Relaxed structures from a DFT study of a Si vacancy near the interface of HfO2/SiO2 on Si0.75Ge0.25(001) strained to Si

They can include metastable forms and reference structures, such as a clean host or a free molecule. Learned potentials proposed many of the starting structures, and made any amorphous part.

A periodic cell (Ge44H8Hf66O260Si199, charge +2), relaxed in HSE06:
577
Lattice="10.8885 10.8885 0 -10.8885 10.8885 0 1.0626 -0.3853 38.1647" pbc="T T T"
O -8.041 13.664 0.129
O 2.842 13.666 0.126
O -2.573 8.154 0.174
Si -1.406 9.281 0.206
Si -6.837 14.757 0.23
Si 4.043 14.764 0.228
O -2.567 19.037 0.175
Si -1.404 20.169 0.204
Si 1.601 1.758 0.344
Si 2.001 7.072 0.287
Si -6.814 9.423 0.311
Si 4.068 9.409 0.277
Si 1.593 12.649 0.333
Si 2.006 17.974 0.295
Si -3.672 6.993 0.415
Si -3.676 17.882 0.403
Si -1.74 3.589 0.51
Si -3.394 12.695 0.5
Si 7.504 12.709 0.497
Si -1.756 14.464 0.501
Si 0.252 8.149 1.507
Ge 2.828 10.96 1.546
Si 0.25 19.044 1.515
Si 3.068 5.517 1.637
Ge -5.3 8.189 1.642
Ge 5.59 8.198 1.623
Si -2.377 10.947 1.643
Ge -8.057 10.977 1.592
Si 8.523 10.957 1.637
Si -5.213 13.676 1.628
Si 5.685 13.687 1.62
Si 3.064 16.41 1.643
Ge -2.589 16.285 1.745
Ge 0.071 2.77 1.785
Ge -2.566 5.404 1.765
Ge 0.059 13.656 1.77
Si 4.288 12.285 2.926
Ge 1.562 4.237 3.01
Si -1.054 6.809 2.983
Si -9.368 9.534 2.987
Si 1.51 9.544 2.965
Ge -3.877 9.627 2.974
Ge 7.015 9.633 2.956
Si -6.585 12.301 2.982
Ge 1.547 15.116 2.994
Si -1.068 17.672 2.954
Si -3.973 4.111 3.147
Si -6.555 6.813 3.114
Si 4.334 6.824 3.098
Si -3.978 14.992 3.145
Si -1.12 1.303 3.184
Si -1.127 12.193 3.175
Ge -2.492 8.164 4.348
Ge -2.467 19.083 4.324
Si -2.535 2.732 4.428
Ge 2.929 2.794 4.412
Si -7.978 8.208 4.376
Si 2.906 8.214 4.35
Si -5.281 10.938 4.389
Si 5.631 10.968 4.353
Si -2.549 13.613 4.429
Ge 2.927 13.636 4.353
Si 0.194 16.402 4.446
Si -5.244 5.484 4.522
Si 0.224 5.514 4.471
Si 5.638 5.494 4.509
Si -10.623 10.863 4.478
Si 0.251 10.854 4.471
Si 4.246 9.6 5.729
Si 1.594 1.383 5.821
Si -1.154 4.111 5.792
Si -3.851 6.837 5.826
Si 1.588 6.906 5.789
Si -1.165 9.537 5.761
Si -6.608 9.553 5.774
Si -3.917 12.265 5.75
Si 1.578 12.266 5.796
Si 6.97 12.28 5.751
Si -1.162 14.986 5.78
Si 4.252 15.001 5.78
Si -3.826 17.702 5.804
Si 1.567 17.745 5.752
Si -1.133 20.41 5.775
Si 4.276 4.193 5.869
Si 5.806 8.384 6.986
Ge -2.552 10.891 7.135
Ge 8.362 10.905 7.103
Ge 5.605 13.621 7.146
Si 0.215 2.751 7.158
Si -2.491 5.476 7.177
Si -5.239 8.195 7.167
Ge 0.146 8.164 7.168
Si -7.927 10.931 7.174
Si 2.954 10.947 7.171
Ge -5.288 13.601 7.152
Si 0.202 13.624 7.16
Si -2.471 16.37 7.183
Ge 2.899 16.37 7.161
Ge 0.19 19.04 7.174
Ge 2.926 5.594 7.287
Si -1.151 1.377 8.54
Ge -3.9 4.124 8.547
Si -6.576 6.815 8.538
Ge 1.608 9.511 8.521
Si -1.155 12.243 8.503
Ge -3.926 15.039 8.521
Si 1.537 14.991 8.543
Si 1.546 4.125 8.592
Si -1.176 6.794 8.601
Si -3.891 9.53 8.561
Si 7.012 9.549 8.601
Ge -9.321 9.57 8.552
Si -6.604 12.255 8.595
Si 4.287 12.267 8.579
Si -1.153 17.689 8.599
Ge 3.054 7.966 9.805
Si 2.93 2.773 9.912
Si -5.273 5.468 9.946
Si -2.544 8.173 9.941
Si 8.37 8.171 9.943
Si -5.21 10.904 9.935
Si 0.153 10.859 9.907
Si 5.668 10.922 9.937
Si 11.024 10.883 9.914
Si 2.938 13.68 9.898
Si 0.168 5.428 9.968
Si 5.621 5.418 10.025
Ge -7.927 8.167 9.954
Ge -2.538 13.577 9.968
Ge 8.337 13.576 9.952
Si 0.21 16.331 9.95
Si 1.532 1.381 11.142
Si 1.546 12.263 11.105
Si 4.387 9.449 11.198
Si -1.215 4.09 11.301
Si -3.919 6.821 11.284
Si 1.579 6.758 11.294
Si 6.952 6.856 11.273
Si -6.522 9.548 11.29
Si -1.2 9.525 11.339
Si -1.185 14.995 11.274
Si 1.56 17.689 11.326
Si 4.261 4.083 11.388
Si 9.686 9.542 11.357
Si -3.903 12.213 11.397
Si 6.988 12.219 11.406
Si 4.296 14.996 11.353
Ge 2.93 10.904 12.434
Ge -7.947 10.975 12.508
Ge 0.167 13.517 12.542
Ge 0.152 2.642 12.554
Si 0.212 8.159 12.648
Ge -2.588 5.457 12.695
Si 2.953 5.517 12.728
Ge -2.587 16.322 12.677
Si 2.97 16.417 12.704
Si 0.196 19.056 12.675
Ge -5.213 8.18 12.752
Ge 5.673 8.183 12.768
Si -2.561 10.84 12.796
Si 8.324 10.852 12.805
Si -5.234 13.59 12.776
Si 5.638 13.606 12.756
Ge 1.542 4.053 13.898
Si -9.259 9.575 13.876
Si 1.631 9.559 13.856
Ge 1.554 14.952 13.872
Si -1.153 6.829 14.048
Si -1.135 12.181 14.05
Si 4.254 12.165 14.006
Si -1.18 17.727 14.044
Si -6.623 12.198 14.077
Si 9.756 12.187 14.072
Si 4.22 6.9 14.192
Si -3.932 14.973 14.157
Si 6.957 14.968 14.164
Si 4.227 17.793 14.187
Ge -3.862 9.503 14.35
Ge 7.027 9.517 14.361
Si 2.625 2.483 15.243
Si 0 5.197 15.229
Si 2.62 13.356 15.206
Si -0.007 16.08 15.2
Si 0.534 0.154 15.303
Si -2.203 2.945 15.323
Si 3.243 8.759 15.348
Si 0.529 11.035 15.281
Si -2.199 13.827 15.311
Si -7.644 8.758 15.352
Si -5.841 10.404 15.394
Si 5.034 10.415 15.377
Si -5.058 5.746 15.451
Si 5.824 5.742 15.459
Si -2.632 7.812 15.623
Si 8.246 7.808 15.632
O 1.548 1.359 15.724
O 1.538 12.242 15.699
O -1.107 4.091 15.767
O -1.101 14.969 15.753
O -3.815 6.723 15.853
O 7.056 6.728 15.865
H 0.76 5.812 16.334
H 0.743 16.715 16.301
O 3.049 3.281 16.581
O -2.737 13.062 16.641
O 3.066 14.135 16.55
O 0.297 10.213 16.676
O 8.162 13.058 16.656
O 0.296 21.111 16.7
O 2.468 8.64 16.809
H -5.595 10.84 16.797
H 5.265 10.879 16.774
O 2.47 19.53 16.817
O 5.109 5.391 16.87
O 5.114 16.298 16.867
O -1.986 8.046 17.109
O -1.984 18.93 17.11
Si 1.268 9.348 17.674
Si 1.273 20.239 17.684
O -4.419 14.422 18.022
O 6.477 14.436 18.012
Si 2.58 3.365 18.13
Si -3.036 13.589 18.149
Si 2.586 14.241 18.099
O 1.063 3.972 18.228
O -0.853 5.894 18.159
Si 7.852 13.593 18.157
O 1.068 14.854 18.195
O -0.843 16.781 18.151
Si 5.311 4.629 18.279
Si 5.312 15.525 18.269
Si -1.103 7.479 18.364
O 0.328 8.232 18.357
Si -1.096 18.364 18.364
O 0.332 19.119 18.363
O -1.667 3.457 18.624
O -1.664 14.344 18.603
O -8.229 12.776 18.743
O 2.656 12.771 18.727
O 3.823 4.197 18.781
Si -0.393 4.474 18.814
O -8.931 10.256 18.828
O 1.948 10.258 18.817
O 3.822 15.079 18.753
Si -0.384 15.354 18.796
O -3.439 12.379 19.11
O 7.431 12.391 19.121
O -4.952 5.549 19.446
O 5.948 5.548 19.443
Si -8.838 11.631 19.69
Si 2.048 11.631 19.68
O -1.877 7.736 19.784
O -1.875 18.616 19.782
O 0.547 1.245 20.048
O 0.545 12.137 20.042
O -4.239 10.067 20.126
O 6.648 10.068 20.127
O -0.181 4.706 20.379
Si -3.373 11.425 20.405
Si 7.512 11.428 20.407
O -0.172 15.575 20.364
O -1.779 11.138 20.594
O 9.107 11.143 20.586
Si -4.517 5.178 20.966
O -7.974 11.452 21.03
O 2.913 11.454 21.02
Si -4.51 16.066 20.966
Si -0.52 1.018 21.215
O -3.077 4.52 21.235
Si -0.516 11.906 21.214
O -3.07 15.408 21.233
Si -1.701 7.978 21.385
Si -1.697 18.864 21.382
Hf -4.904 8.792 21.46
Hf 5.987 8.791 21.462
O -5.62 15.046 21.593
O 5.265 15.043 21.593
O -4.521 6.652 21.657
O 6.373 6.651 21.656
O 3.238 5.753 21.829
O -0.535 8.933 21.761
O -3.834 12.09 21.791
O 7.057 12.088 21.796
O 3.238 16.642 21.829
O -0.531 19.821 21.754
Hf -1.192 4.451 21.996
O -6.746 8.222 22.034
O 4.143 8.22 22.025
Hf -1.182 15.34 21.987
O -0.872 2.403 22.052
O -0.869 13.291 22.052
O -1.587 6.564 22.224
O -3.046 8.553 22.195
O 7.848 8.551 22.193
O -1.58 17.45 22.221
O 2.848 3.14 22.33
O 1.55 7.699 22.307
O 2.844 14.028 22.328
O 1.548 18.587 22.309
Si 3.878 4.365 22.356
Si 3.875 15.252 22.356
Si 3.009 7.184 22.528
O 0.136 11.155 22.493
O 11.013 11.153 22.496
Si 3.008 18.072 22.531
O -5.488 10.255 22.736
O 5.401 10.254 22.738
Hf -7.76 11.918 22.944
Hf 3.128 11.918 22.936
O 0.377 4.798 23.307
Hf 0.69 9.227 23.287
O 0.38 15.687 23.304
Hf 0.688 20.115 23.287
O -8.307 9.952 23.443
O 2.585 9.953 23.439
Hf -3.323 6.632 23.488
Hf -3.319 17.519 23.485
Hf -4.319 11.731 23.686
Hf 6.568 11.73 23.689
O -6.004 12.823 23.735
O 4.88 12.82 23.734
O 1.57 1.814 23.873
O 1.574 12.701 23.875
O 3.831 4.597 24.009
O -4.429 5.006 23.985
O 3.829 15.484 24.009
O -4.427 15.894 23.984
Hf -0.465 1.535 24.113
O -2.045 4.858 24.101
Hf -0.463 12.424 24.111
O -2.042 15.745 24.098
O 3.343 7.209 24.2
O -5.019 7.605 24.202
O 5.871 7.605 24.197
O -2.493 12.865 24.159
O 8.394 12.868 24.162
O 3.341 18.095 24.203
Hf 1.833 3.825 24.334
Hf -6.456 9.189 24.287
Hf 4.433 9.19 24.29
Hf 1.833 14.712 24.335
O 0.564 7.821 24.817
O 0.563 18.71 24.817
Hf -0.474 6.026 24.889
O -2.17 7.433 24.941
O -0.255 10.606 24.894
O 10.633 10.606 24.896
Hf -0.473 16.913 24.888
O -2.168 18.321 24.939
Hf 5.032 5.914 25.148
O 6.208 10.149 25.055
O -4.681 10.15 25.053
O -7.19 11.218 25.221
O 3.7 11.214 25.224
Hf -3.399 14.49 25.174
Hf 7.486 14.491 25.177
Hf 5.03 16.801 25.15
O 0.106 3.06 25.417
O 0.106 13.947 25.416
O 1.366 5.478 25.613
O 1.366 16.366 25.612
O -4.323 12.561 25.687
O 6.563 12.561 25.688
Hf -6.36 13.075 25.867
Hf 4.526 13.073 25.866
O 2.703 3 26.048
O 2.702 13.889 26.05
O -5.313 14.893 26.09
O 5.573 14.892 26.091
Hf 2.145 7.31 26.168
O -7.192 8.769 26.184
O 3.698 8.768 26.185
Hf 2.144 18.199 26.169
O -4.2 6.263 26.487
O 6.689 6.264 26.486
O 3.745 6.022 26.667
O -2.288 9.76 26.677
O 8.6 9.761 26.679
O 3.744 16.911 26.669
O -1.111 5.989 26.765
O -1.11 16.878 26.764
Hf -2.596 7.575 26.941
Hf 8.293 7.574 26.94
Hf -0.37 10.422 26.947
Hf 10.518 10.422 26.949
Hf -4.07 10.636 26.913
Hf 6.818 10.636 26.916
O 1.448 0.768 27.02
O 1.271 9.114 27.03
O 1.448 11.656 27.02
O 1.271 20.003 27.031
O -2.914 3.747 27.071
Hf -7.879 10.466 27.067
Hf 3.01 10.465 27.069
O -2.912 14.636 27.069
O -0.968 1.451 27.202
O -0.967 12.339 27.201
Hf 0.927 2.706 27.316
Hf 0.928 13.594 27.318
O -6.207 11.781 27.506
O 4.68 11.783 27.507
O -4.387 8.815 27.722
O 6.5 8.814 27.722
Hf -4.387 4.914 28.057
Hf -4.387 15.801 28.055
O 1.928 6.89 28.224
O -0.921 7.926 28.179
O 1.927 17.779 28.225
O -0.921 18.815 28.179
O -3.637 12.02 28.341
O 7.251 12.021 28.342
O -0.511 3.907 28.363
O -0.511 14.795 28.362
O 2.234 3.776 28.479
Hf -2.025 13.38 28.536
Hf 8.863 13.38 28.538
O 2.234 14.665 28.481
Hf 3.369 5.462 28.648
O -5.988 14.56 28.627
O 4.9 14.563 28.63
O -2.871 6.168 28.706
Hf 3.368 16.351 28.651
O -2.871 17.055 28.704
Hf -0.939 5.852 28.903
Hf -0.939 16.741 28.902
O -5.681 6.392 29.007
O 5.209 6.39 29.006
O -8.125 9.706 29.029
O 2.763 9.706 29.03
O -0.275 10.32 29.029
O 10.613 10.321 29.031
Hf 0.824 8.504 29.132
Hf 0.824 19.393 29.132
Hf -5.302 12.762 29.358
Hf 5.586 12.764 29.358
O 0.914 1.861 29.525
O 0.914 12.75 29.524
Hf -5.123 8.327 29.551
Hf 5.766 8.326 29.551
O -3.6 14.346 29.568
O 7.289 14.347 29.57
O -5.495 10.473 29.805
O 5.394 10.472 29.803
O -7.164 12.387 30.063
O 3.726 12.388 30.064
O 0.166 6.933 30.275
O 0.166 17.822 30.275
Hf 2.351 2.962 30.36
O -1.633 12.749 30.428
O 9.256 12.749 30.43
Hf 2.35 13.851 30.362
O 2.886 5.101 30.535
O -3.513 8.213 30.541
O 7.378 8.216 30.538
O 2.885 15.989 30.539
Hf -7.291 10.356 30.677
Hf 3.6 10.356 30.677
Hf -0.004 11.366 30.739
Hf 10.885 11.367 30.741
O -1.352 4.635 30.922
O -1.351 15.524 30.92
O 0.901 9.351 31.042
O 0.905 20.24 31.042
O -6.48 8.474 31.058
O 4.41 8.473 31.059
O -5.036 13.37 31.407
O 5.853 13.372 31.407
Hf -2.966 14.117 31.553
Hf 7.922 14.119 31.555
O 1.942 0.839 31.769
O 1.063 3.679 31.826
O 1.943 11.727 31.765
O 1.063 14.566 31.828
Si -0.306 4.485 32.13
Si -3.176 8.406 32.104
Si 7.713 8.407 32.102
Si -0.306 15.374 32.129
O 3.511 3.384 32.22
O 3.509 14.271 32.224
O -3.815 15.801 32.25
O -3.811 4.912 32.259
Hf 0.269 7.855 32.292
Hf 0.271 18.744 32.291
O 2.396 7.207 32.423
O -1.719 7.844 32.368
O -1.009 10.979 32.441
O 9.879 10.979 32.443
O 2.398 18.095 32.424
O -1.717 18.734 32.367
O -3.425 9.948 32.492
O 7.464 9.949 32.492
Hf 2.514 5.181 32.609
Hf 2.514 16.069 32.614
Si -6.061 13.481 32.671
Si 4.827 13.48 32.672
O 0.351 5.803 32.776
O -3.071 12.594 32.808
O 7.817 12.594 32.809
O 0.351 16.691 32.776
O -4.38 7.584 32.922
O 6.508 7.585 32.916
O -7.671 9.836 32.863
O 3.216 9.835 32.863
O 4.734 5.947 33.106
Hf -6.828 7.948 33.113
Hf 4.058 7.947 33.114
Si -2.476 11.132 33.088
Si 8.412 11.132 33.089
Si 2.743 11.356 33.149
O -6.642 12.009 33.059
O 4.248 12.007 33.056
O 4.735 16.835 33.113
O -1.104 3.575 33.248
Si 6.381 5.936 33.248
Si -8.145 11.356 33.153
O -1.109 14.465 33.245
Si -4.506 5.936 33.257
O -5.465 14.196 34.013
O 5.427 14.193 34.013
O 0.304 8.7 34.097
O 0.308 19.59 34.096
O 1.925 0.775 34.476
O 1.921 11.668 34.469
O 2.438 5.193 34.578
O 2.441 16.089 34.584
O -3.698 5.842 34.677
O -2.618 10.948 34.716
O 8.268 10.949 34.717
O -3.698 16.73 34.666
Si -0.898 3.423 34.898
Si -0.902 14.313 34.895
O 3.425 7.604 34.983
O 3.426 18.503 34.982
O 0.624 2.873 35.261
O 0.623 13.768 35.253
O -1.253 4.896 35.45
O -1.619 7.452 35.43
O -2.082 13.379 35.447
O 8.807 13.381 35.448
O -1.257 15.786 35.447
O -1.617 18.343 35.423
O 3.489 2.522 35.519
Si -0.122 8.124 35.526
O 3.488 13.412 35.513
Si -5.777 13.67 35.533
Si 5.111 13.671 35.533
Si -0.121 19.014 35.523
Si 1.958 1.944 35.601
Si -2.395 6.048 35.627
Si 2.448 6.444 35.591
Si 1.956 12.838 35.592
Si -2.397 16.94 35.618
Si 2.452 17.342 35.593
Si -3.079 12.122 35.716
Si 7.811 12.124 35.718
O -4.689 12.451 35.673
O 6.201 12.454 35.68
O 0.948 6.977 35.905
O 0.949 17.869 35.907
O -0.071 9.198 36.784
O -5.444 14.657 36.798
O 5.438 14.662 36.796
O -0.074 20.088 36.782
O 1.87 1.25 37.069
O 2.855 5.87 37.069
O -3.005 5.976 37.137
O 1.866 12.142 37.057
O 2.867 16.78 37.072
O -3.016 16.877 37.123
H 5.782 9.597 37.238
O -2.784 11.662 37.233
O 8.115 11.665 37.234
H -5.111 9.625 37.272
H -0.166 3.656 37.37
H -0.195 14.538 37.359
O 4.016 7.926 37.992
O -6.884 7.96 38.016
